Relaxed structures from a DFT study of randomly placed Pd vacancies in Pd2Si (P-62m); 12.2 per 100 lattice sites, or 18% of the Pd sites

They can include metastable forms, forms that only their symmetry keeps from distorting, and reference structures, such as a clean host or a free molecule. Many lattices were held, and may come from another functional. Learned potentials proposed many of the starting structures, and made any amorphous part.

A periodic cell (103 Pd and 63 Si atoms), relaxed in PBEsol with the lattice free:
166
Lattice="-0.0098 -11.2655 6.5066 -9.6341 5.6109 6.4851 -9.68 -5.6447 -9.7639" pbc="T T T"
Si -9.963 -5.692 -8.124
Pd -8.823 -7.22 -6.65
Si -9.703 -9.394 -6.575
Pd -8.787 -4.281 -6.507
Si -12.946 -3.921 -6.381
Pd -11.03 -3.531 -5.022
Pd -13.967 -2.178 -4.993
Pd -13.51 -5.758 -4.899
Si -9.67 -5.813 -4.879
Pd -10.266 -11.356 -4.781
Pd -10.809 -7.927 -4.768
Pd -7.883 -9.089 -4.742
Pd -7.131 -5.939 -4.712
Pd -8.803 -4.163 -3.37
Pd -15.307 -4.043 -3.405
Si -16.081 -1.808 -3.417
Pd -11.893 -1.459 -3.352
Si -6.403 -3.931 -3.32
Si -12.853 -3.741 -3.258
Si -9.569 -1.901 -3.26
Si -9.632 -13.055 -3.152
Si -9.651 -9.572 -3.226
Si -12.865 -7.581 -3.163
Pd -15.306 -7.198 -3.154
Pd -11.368 -5.708 -3.205
Pd -8.991 -15.35 -3.105
Pd -11.983 -12.765 -3.089
Pd -11.976 -9.828 -3.066
Si -6.588 -7.657 -3.14
Si -9.561 -5.761 -1.755
Pd -7.108 -5.785 -1.82
Si -16.19 -5.465 -1.779
Pd -4.53 -3.382 -1.793
Pd -7.44 -2.272 -1.838
Pd -16.757 -0.091 -1.763
Pd -7.918 -9.298 -1.695
Pd -14.174 -2.172 -1.729
Si -12.818 0.106 -1.748
Pd -13.645 -5.571 -1.645
Pd -10.875 -3.405 -1.641
Si -6.584 -11.35 -1.5
Pd -14.138 -9.066 -1.526
Pd -11.192 -14.903 -1.417
Pd -7.853 -13.296 -1.429
Si -12.77 -11.356 -1.34
Pd -10.166 -11.395 -1.34
Pd -17.842 -5.6 -0.175
Pd -8.867 -7.215 -0.078
Pd -11.339 -5.754 -0.126
Pd -8.725 -4.163 -0.071
Si -16.061 -1.852 -0.086
Si -9.642 -1.903 -0.051
Si -3.219 -1.853 -0.069
Pd -5.493 -1.403 -0.069
Pd -8.064 -0.048 -0.121
Pd -14.592 0.073 -0.052
Pd -5.609 -9.768 -0.044
Si -16.229 -9.35 -0.042
Si -12.988 -7.477 -0.002
Si -6.451 -7.509 0.012
Pd -15.394 -7.105 -0.049
Pd -4.968 -5.552 -0.047
Pd -15.312 -4.104 0.048
Si -12.89 -3.781 -0.036
Si -6.385 -3.665 0.012
Pd -12.085 -1.487 -0.021
Pd -14.686 -11.188 0.086
Pd -11.886 -9.593 0.069
Si -9.569 -9.507 0.116
Si -9.722 -13.243 0.18
Si -6.464 -11.405 1.441
Si -12.696 -11.329 1.434
Pd -4.246 -7.836 1.385
Si -3.1 -5.577 1.375
Pd -7.551 -13.493 1.476
Pd -4.315 -3.366 1.549
Pd -4.081 -11.591 1.562
Pd -7.774 -9.091 1.59
Pd -17.549 -7.789 1.617
Pd -13.538 -5.711 1.623
Si -9.702 -5.72 1.624
Pd -7.15 -5.715 1.633
Pd -10.948 -3.499 1.563
Pd -7.66 -2.185 1.595
Pd -1.483 -2.123 1.566
Pd -10.298 -0.08 1.559
Pd -16.932 -11.17 1.68
Si -16.307 -5.648 1.677
Pd -3.675 -0.081 1.654
Si -13.024 -0.015 1.719
Si -6.394 0.018 1.668
Pd -14.298 2.263 1.665
Pd -14.29 -2.086 1.774
Pd -14.52 -11.134 3.045
Pd -11.937 -9.661 2.993
Pd -8.155 -11.315 3.118
Pd -5.498 -9.794 3.073
Si -3.194 -9.332 3.101
Si -9.6 -9.331 3.235
Si -12.85 -7.477 3.18
Si -6.401 -7.53 3.222
Pd -15.364 -7.189 3.199
Pd -2.285 -7.048 3.153
Pd -4.89 -5.662 3.178
Pd -8.716 -4.126 3.246
Si -6.366 -3.777 3.164
Si -9.627 -1.904 3.207
Pd -11.972 1.463 3.224
Si -9.626 1.878 3.215
Si -16.195 -9.386 3.267
Pd -15.261 -4.243 3.3
Pd -2.339 -4.185 3.283
Si -12.875 -3.758 3.271
Pd -11.982 -1.519 3.275
Pd -5.606 -1.509 3.347
Pd -8.182 0.006 3.341
Pd -8.829 -7.071 3.405
Pd -11.327 -5.624 3.406
Si -3.161 -1.903 3.398
Pd -5.687 1.457 3.455
Si -6.286 -11.332 4.66
Pd -10.341 -11.156 4.816
Pd -7.587 -9.096 4.783
Pd -14.064 -8.973 4.802
Pd -14.143 -2.143 4.834
Pd -1.481 -9.129 4.949
Pd -4.394 -7.884 4.855
Si -3.197 -5.681 4.941
Si -12.822 0.012 4.94
Pd -11.089 3.514 4.908
Pd -13.691 -5.908 4.953
Si -9.463 -5.41 5.022
Pd -4.53 -3.515 4.952
Pd -10.691 -3.278 5.07
Pd -10.383 -0.076 5.104
Si -6.686 -0.075 5.11
Pd -7.859 -2.248 5.162
Si -16.056 -9.297 6.315
Si -12.828 -3.783 6.254
Si -9.942 1.923 6.335
Pd -8.709 -7.147 6.36
Pd -11.381 -5.716 6.372
Pd -5.476 -9.847 6.483
Si -9.594 -9.413 6.476
Si -12.914 -7.59 6.49
Si -6.359 -7.574 6.499
Si -6.49 -3.772 6.548
Pd -8.825 3.988 6.499
Pd -12.024 -9.772 6.56
Si -3.17 -9.426 6.592
Pd -4.901 -5.698 6.618
Si -9.624 -1.804 6.671
Pd -10.945 -3.418 7.901
Pd -10.349 0.165 7.857
Si -9.622 -5.596 7.978
Pd -7.207 -5.499 8.041
Pd -7.661 -9.044 8.139
Pd -10.805 -7.857 8.073
Pd -4.377 -7.892 8.353
Si -9.603 -1.847 9.496
Si -12.926 -7.562 9.667
Pd -11.441 -5.632 9.658
Pd -8.923 -4.098 9.706
Si -6.421 -7.49 9.834
Pd -8.796 -7.135 9.848
Si -9.853 -5.615 11.496

A periodic cell (103 Pd and 63 Si atoms), relaxed in PBEsol with the lattice free:
166
Lattice="-9.7887 5.6319 -6.3554 -6.5155 -11.2752 -3.2002 -6.5471 0.0316 12.7609" pbc="T T T"
Si -16.473 -5.707 -8.125
Si -12.839 -0.028 -7.77
Si -13.061 -7.464 -6.457
Pd -11.489 -5.509 -6.409
Pd -15.532 -4.159 -6.386
Si -13.176 -3.805 -6.389
Pd -12.143 -1.713 -6.234
Pd -10.523 0.224 -4.958
Pd -11.14 3.346 -4.947
Pd -11.175 -7.844 -4.842
Pd -13.825 -5.676 -4.764
Si -9.733 -5.403 -4.825
Si -13.002 0.08 -4.821
Si -16.307 -5.68 -4.551
Pd -8.248 0.04 -3.358
Pd -5.751 1.506 -3.361
Si -9.82 -9.37 -3.25
Si -6.549 -7.491 -3.282
Pd -8.933 -7.109 -3.331
Pd -11.491 -5.562 -3.297
Si -9.773 -1.814 -3.253
Pd -12.195 -1.503 -3.287
Pd -8.962 4.103 -3.268
Si -13.122 -7.524 -3.233
Pd -15.318 -3.926 -3.173
Si -12.997 -3.732 -3.189
Si -9.782 1.864 -3.205
Pd -8.869 -4.012 -3.105
Si -16.322 -1.814 -3.129
Pd -5.671 -1.54 -3.085
Si -6.431 -3.792 -3.004
Pd -12.151 1.483 -3.032
Si -16.332 -5.744 -1.86
Pd -7.957 -9.181 -1.697
Pd -13.786 -5.779 -1.746
Pd -17.626 -3.598 -1.674
Si -13.396 -0.187 -1.65
Pd -14.59 1.894 -1.748
Pd -11.081 -7.788 -1.605
Pd -7.219 -5.761 -1.606
Si -9.808 -5.643 -1.592
Pd -11.129 -3.387 -1.584
Si -6.642 0.077 -1.565
Pd -20.255 -5.694 -1.487
Pd -10.398 -0.098 -1.483
Pd -3.926 0.066 -1.512
Pd -7.907 2.202 -1.529
Pd -4.282 -3.453 -1.426
Pd -7.969 -1.965 -1.437
Pd -10.975 3.521 -1.359
Si -16.204 -1.821 -0.273
Pd -15.383 -4.102 -0.155
Si -19.53 -3.759 -0.081
Si -6.452 -3.828 -0.057
Pd -12.357 1.458 -0.112
Si -9.85 1.796 -0.089
Si -9.795 -9.438 0.024
Si -13.085 -7.487 -0.005
Pd -15.446 -7.119 -0.024
Pd -4.968 -5.8 -0.002
Pd -17.969 -5.666 0.047
Pd -8.851 -4.129 0.009
Pd -5.707 -1.526 0.025
Pd -12.276 -1.443 0.05
Pd -5.724 1.523 0.048
Si -13.003 3.774 0.026
Si -6.551 -7.589 0.065
Pd -8.918 -7.178 0.075
Pd -11.566 -5.586 0.065
Si -13.059 -3.692 0.089
Si -9.846 -1.827 0.103
Si -3.279 -1.78 0.067
Pd -8.034 2.188 1.397
Pd -20.355 -5.365 1.516
Pd -14.555 -1.973 1.467
Si -6.777 0.003 1.509
Pd -3.881 0.071 1.491
Pd -11.003 3.393 1.465
Pd -11.118 -7.857 1.619
Si -16.202 -5.545 1.638
Pd -4.443 -3.492 1.574
Pd -16.766 -0.087 1.574
Pd -7.894 -9.229 1.742
Pd -13.811 -5.656 1.722
Si -9.736 -5.56 1.69
Pd -7.18 -5.649 1.709
Pd -10.976 -3.385 1.703
Pd -7.975 -2.137 1.674
Si -13.277 0.071 1.657
Pd -10.606 0.26 1.691
Pd -14.33 2.104 1.793
Si -6.563 -3.725 2.976
Pd -18.031 -5.433 3.098
Pd -5.751 1.516 3.133
Si -13.042 -7.53 3.196
Si -19.616 -3.688 3.243
Si -9.877 -1.742 3.152
Pd -5.687 -1.477 3.165
Pd -12.341 -1.448 3.193
Pd -1.743 -0.111 3.213
Pd -12.171 -9.822 3.282
Si -9.813 -9.46 3.264
Pd -8.955 -7.146 3.277
Pd -11.497 -5.598 3.289
Pd -15.457 -3.951 3.253
Si -13.064 -3.732 3.284
Si -3.296 -1.94 3.292
Si -16.202 -1.722 3.268
Pd -18.61 -1.564 3.302
Pd -8.328 0.062 3.306
Si -16.19 1.682 3.315
Si -9.874 1.918 3.33
Si -12.931 3.684 3.282
Pd -15.342 3.942 3.505
Pd -7.04 -5.488 4.644
Pd -17.522 -7.761 4.672
Pd -13.838 -5.781 4.698
Si -16.279 -5.703 4.655
Pd -20.285 -5.578 4.748
Si -9.592 -5.36 4.682
Pd -14.269 -8.924 4.801
Pd -10.875 -3.219 4.795
Si -6.523 0.011 4.823
Pd -10.616 -0.098 4.912
Pd -3.921 0.009 4.865
Si -13.107 0.051 4.886
Pd -10.961 3.418 4.89
Pd -11.169 -7.92 4.952
Pd -14.451 -1.842 4.971
Pd -16.855 -0.047 4.964
Pd -7.888 2.304 4.978
Si -13.032 -3.651 6.147
Pd -15.512 -4.04 6.191
Si -16.464 1.955 6.207
Pd -8.796 -7.122 6.265
Pd -11.492 -5.562 6.268
Pd -5.608 -1.585 6.33
Si -13.012 3.905 6.281
Pd -15.382 4.041 6.342
Si -6.36 -3.854 6.446
Pd -12.339 1.612 6.384
Si -13.054 -7.489 6.478
Pd -15.461 -7.093 6.473
Pd -8.763 -4.107 6.459
Si -9.703 -1.908 6.476
Pd -8.223 -0.042 6.472
Si -9.827 1.833 6.48
Si -16.288 -1.799 6.619
Si -13.101 -0.133 7.737
Pd -14.185 -2.224 7.806
Pd -10.655 -0.178 7.834
Pd -11.002 -7.886 7.89
Pd -11.163 -3.373 7.893
Pd -14.355 -9.157 7.976
Si -9.762 -5.727 7.962
Pd -13.688 -5.405 7.978
Pd -7.627 -2.243 8.065
Si -6.4 -0.073 8.17
Si -9.805 -1.93 9.506
Pd -8.369 0.037 9.485
Si -9.867 1.93 9.524
Pd -12.217 -9.651 9.633
Pd -8.815 -4.204 9.57
Pd -11.419 -5.695 9.702
Si -6.583 0.072 11.155
Pd -8.035 -2.043 11.305

A periodic cell (103 Pd and 63 Si atoms), relaxed in PBEsol with the lattice free:
166
Lattice="-9.7433 5.6495 3.1628 -0.045 11.2666 -9.5632 -9.784 -5.6422 -9.6117" pbc="T T T"
Si -9.835 5.869 -17.63
Pd -8.966 4.236 -15.988
Si -16.36 9.387 -16.028
Pd -8.977 7.202 -15.871
Si -13.062 7.5 -15.931
Si -6.574 7.505 -15.903
Pd -11.489 5.721 -15.771
Pd -17.088 11.537 -14.461
Pd -17.608 7.818 -14.37
Pd -14.299 8.96 -14.41
Pd -11.031 3.334 -14.271
Si -9.643 5.705 -14.161
Pd -7.258 5.746 -14.16
Pd -13.943 5.843 -14.22
Pd -7.827 8.979 -14.181
Si -13.124 3.759 -13.003
Pd -11.574 5.784 -12.867
Si -16.317 9.411 -12.892
Si -9.851 1.834 -12.787
Pd -15.601 4.051 -12.818
Si -9.844 9.364 -12.84
Pd -12.206 9.672 -12.786
Pd -14.785 11.22 -12.801
Si -13.175 7.548 -12.68
Si -3.264 9.393 -12.696
Pd -5.604 9.775 -12.693
Si -6.511 3.751 -12.579
Pd -8.868 4.081 -12.599
Si -6.533 7.512 -12.629
Si -12.931 -0.002 -11.663
Pd -14.154 2.12 -11.451
Pd -10.475 -0.059 -11.39
Si -16.189 5.845 -11.417
Pd -11.315 3.518 -11.272
Pd -17.393 7.947 -11.319
Pd -7.969 8.982 -11.329
Si -6.479 11.516 -11.297
Pd -13.753 5.635 -11.212
Si -9.954 5.71 -11.18
Pd -14.33 13.439 -11.165
Pd -7.997 1.917 -11.085
Pd -10.991 7.899 -11.055
Pd -14.366 9.06 -11.084
Pd -10.577 11.035 -11.032
Si -13.065 11.141 -11.047
Pd -4.341 7.786 -10.917
Si -6.503 3.723 -9.863
Pd -18.015 5.553 -9.879
Pd -12.235 -1.491 -9.85
Pd -14.653 -0.119 -9.811
Si -16.138 1.8 -9.844
Pd -15.559 4.082 -9.763
Si -6.485 7.448 -9.842
Pd -12.146 1.39 -9.691
Si -13.118 3.661 -9.663
Pd -8.878 4.156 -9.714
Si -13.027 7.468 -9.676
Pd -5.71 9.84 -9.714
Si -9.817 -1.865 -9.621
Si -9.848 1.839 -9.568
Pd -8.815 7.062 -9.565
Pd -8.247 11.227 -9.612
Pd -1.759 11.43 -9.65
Si -9.807 13.102 -9.601
Pd -15.453 7.088 -9.507
Si -9.76 9.341 -9.45
Si -3.298 9.42 -9.481
Pd -12.168 12.72 -9.54
Pd -5.698 12.827 -9.421
Pd -14.783 11.296 -9.347
Pd -4.72 3.614 -8.162
Pd -13.544 5.504 -8.21
Si -6.598 -0.026 -8.082
Pd -16.973 0.228 -8.08
Pd -7.905 2.107 -8.098
Pd -14.355 2.153 -8.102
Pd -11.123 3.524 -8.136
Si -9.868 5.559 -8.09
Pd -6.875 5.568 -8.136
Si -3.585 5.714 -8.095
Pd -4.737 7.725 -8.126
Pd -11.201 7.821 -8.137
Pd -10.455 -0.212 -7.996
Si -12.986 -0.114 -8.006
Si -16.541 5.482 -7.99
Pd -14.053 9.071 -7.978
Pd -1.393 9.118 -7.989
Pd -11.06 -3.242 -7.913
Pd -14.093 -2.227 -7.936
Pd -17.715 3.372 -7.874
Pd -7.692 9.059 -7.904
Si -6.595 11.173 -7.868
Pd -3.936 11.21 -7.91
Pd -10.433 11.429 -7.754
Pd -8.028 13.3 -7.81
Pd -11.162 14.584 -7.773
Si -12.922 11.301 -7.708
Pd -15.375 7.072 -6.557
Si -9.703 9.415 -6.573
Pd -12.139 1.499 -6.511
Pd -5.629 1.561 -6.473
Si -9.718 1.828 -6.502
Si -6.534 3.766 -6.542
Pd -15.435 4.112 -6.457
Pd -2.545 4.19 -6.485
Pd -8.857 7.038 -6.545
Pd -5.699 -1.49 -6.351
Pd -8.195 -0.072 -6.373
Pd -14.781 -0.03 -6.411
Si -16.336 1.938 -6.423
Si -12.986 3.771 -6.391
Pd -2.558 7.115 -6.405
Si -6.448 7.397 -6.38
Si -0.129 7.531 -6.402
Pd -5.73 12.772 -6.41
Pd -8.913 15.528 -6.397
Si -9.768 -1.893 -6.31
Pd -11.46 5.687 -6.349
Si -12.984 7.547 -6.312
Si -3.214 9.402 -6.239
Pd -5.575 9.694 -6.232
Si -9.873 13.171 -6.182
Pd -11.976 9.751 -6.144
Pd -10.795 3.347 -4.984
Si -9.546 5.497 -4.959
Si -12.96 -0.113 -4.92
Pd -10.539 -0.131 -4.916
Pd -7.691 2.34 -4.882
Pd -7.025 5.477 -4.932
Pd -13.75 5.621 -4.851
Pd -7.997 9.172 -4.94
Pd -14.285 2.217 -4.81
Si -6.729 11.289 -4.799
Si -6.403 0.155 -4.69
Pd -3.933 0.215 -4.733
Pd -0.984 5.708 -4.663
Pd -4.696 7.544 -4.651
Pd -4.588 3.435 -4.583
Si -3.425 5.527 -4.506
Pd -11.452 5.654 -3.41
Si -13.001 7.565 -3.391
Si -9.944 9.371 -3.443
Pd -8.891 7.15 -3.267
Pd -8.292 0.093 -3.218
Pd -12.109 1.444 -3.194
Si -9.767 1.912 -3.201
Si -13.017 3.749 -3.213
Pd -8.861 4.137 -3.219
Si -3.231 2.069 -3.129
Si -6.386 3.769 -3.118
Si -6.522 7.365 -3.135
Pd -8.445 11.251 -3.124
Pd -1.102 2.42 -1.802
Pd -4.039 0.32 -1.705
Pd -7.146 5.53 -1.669
Pd -11.155 7.892 -1.685
Pd -7.655 2.297 -1.612
Pd -11.055 3.468 -1.609
Si -9.818 5.651 -1.622
Pd -8.75 7.338 -0.298
Si -9.846 9.467 -0.32
Si -3.266 1.953 -0.063
Si -6.501 3.781 0.123
Pd -8.921 4.138 0.115
Pd -11.449 5.656 0.105
Si -9.579 5.966 1.604
